Relaxed surfaces of CdSbAlTe (Pmm2)

Miller indices refer to the conventional cell with roughly a = 4.4 Å, b = 4.4 Å, c = 6.2 Å. A slab's termination, or an adsorbate's site, needn't be the most stable one. Unless it was free, the lattice is the bulk crystal's, which may come from another functional.

A (010) slab (4 Al, 4 Cd, 4 Sb and 4 Te atoms), relaxed in r2SCAN+rVV10 with the first 8 atoms held:
16
Lattice="4.3638 0 0 0 6.305 0 0 0 29.9476" pbc="T T F"
Te 2.182 1.722 11.638
Cd 0 6.221 11.638
Al 2.182 3.241 13.862
Sb 0 4.654 13.862
Te 2.182 1.722 16.086
Cd 0 6.221 16.086
Al 2.182 3.241 18.31
Sb 0 4.654 18.31
Te 2.182 1.951 7.007
Cd 0 0.379 7.643
Al 2.182 3.197 9.327
Sb 0 4.637 9.381
Te 2.182 1.635 20.468
Cd 0 5.995 20.76
Al 2.182 3.584 22.29
Sb 0 4.694 23.255

A (010) slab (8 Al, 8 Cd, 8 Sb and 8 Te atoms), relaxed in r2SCAN+rVV10:
32
Lattice="4.3638 0 0 0 12.6099 0 0 0 32.1716" pbc="T T F"
Sb 0 11.123 6.573
Al 2.182 10.109 7.533
Cd 0 12.533 9.077
Te 2.182 1.72 9.173
Te 2.182 8.102 9.355
Cd 0 6.407 9.764
Al 2.182 2.954 11.431
Sb 0 10.982 11.434
Sb 0 4.436 11.568
Al 2.182 9.567 11.709
Te 2.182 1.644 13.824
Cd 0 6.074 13.794
Cd 0 12.419 13.764
Te 2.182 7.936 13.855
Al 2.182 3.157 16.056
Sb 0 4.603 16.111
Al 2.182 9.462 16.115
Sb 0 10.908 16.061
Te 2.182 1.631 18.317
Te 2.182 7.949 18.348
Cd 0 6.114 18.408
Cd 0 12.379 18.378
Al 2.182 3.262 20.462
Sb 0 10.741 20.603
Sb 0 4.677 20.738
Al 2.182 9.259 20.74
Cd 0 0.102 22.408
Te 2.182 1.797 22.817
Te 2.182 8.025 22.998
Cd 0 6.228 23.095
Al 2.182 3.804 24.638
Sb 0 4.818 25.598

A (112) slab (7 Al, 7 Cd, 7 Sb and 7 Te atoms), relaxed in r2SCAN+rVV10 with the first 12 atoms held:
28
Lattice="6.2311 0 0 -0.1189 8.8637 0 0 0 27.8362" pbc="T T F"
Te 4.703 6.65 11.622
Al 0.059 4.475 11.662
Cd 0.119 0.166 11.783
Sb 4.762 2.375 11.776
Te 1.647 4.461 13.837
Al 3.234 2.285 13.877
Sb 1.706 0.185 13.992
Cd 3.175 6.84 13.999
Al 0.178 0.096 16.093
Te 4.822 2.271 16.053
Cd 0.119 4.651 16.215
Sb 4.762 6.86 16.208
Sb 4.266 6.821 6.94
Te 4.812 2.13 6.952
Cd 5.821 4.691 7.701
Al 5.718 8.793 7.792
Al 3.146 6.647 9.336
Te 1.699 0.007 9.398
Cd 3.346 2.409 9.388
Sb 1.6 4.544 9.527
Te 1.817 0.167 18.273
Al 3.206 6.793 18.344
Sb 1.756 4.603 18.426
Cd 3.54 2.489 18.743
Al 5.984 4.536 20.09
Cd 6.043 0.377 20.227
Te 4.59 6.752 20.624
Sb 4.791 2.551 21.252

A (010) slab (6 Al, 6 Cd, 6 Sb and 6 Te atoms), relaxed in r2SCAN+rVV10 with the first 8 atoms held:
24
Lattice="4.3638 0 0 0 6.305 0 0 0 38.8434" pbc="T T F"
Te 2.182 1.722 16.086
Cd 0 6.221 16.086
Al 2.182 3.241 18.31
Sb 0 4.654 18.31
Te 2.182 1.722 20.534
Cd 0 6.221 20.534
Al 2.182 3.241 22.758
Sb 0 4.654 22.758
Te 2.182 1.944 6.904
Cd 0 0.375 7.54
Al 2.182 3.178 9.233
Sb 0 4.618 9.261
Te 2.182 1.724 11.544
Cd 0 6.18 11.522
Al 2.182 3.235 13.808
Sb 0 4.68 13.813
Te 2.182 1.679 24.969
Cd 0 6.129 25.081
Al 2.182 3.168 27.21
Sb 0 4.631 27.381
Te 2.182 1.588 29.417
Cd 0 5.989 29.821
Al 2.182 3.527 31.252
Sb 0 4.602 32.263
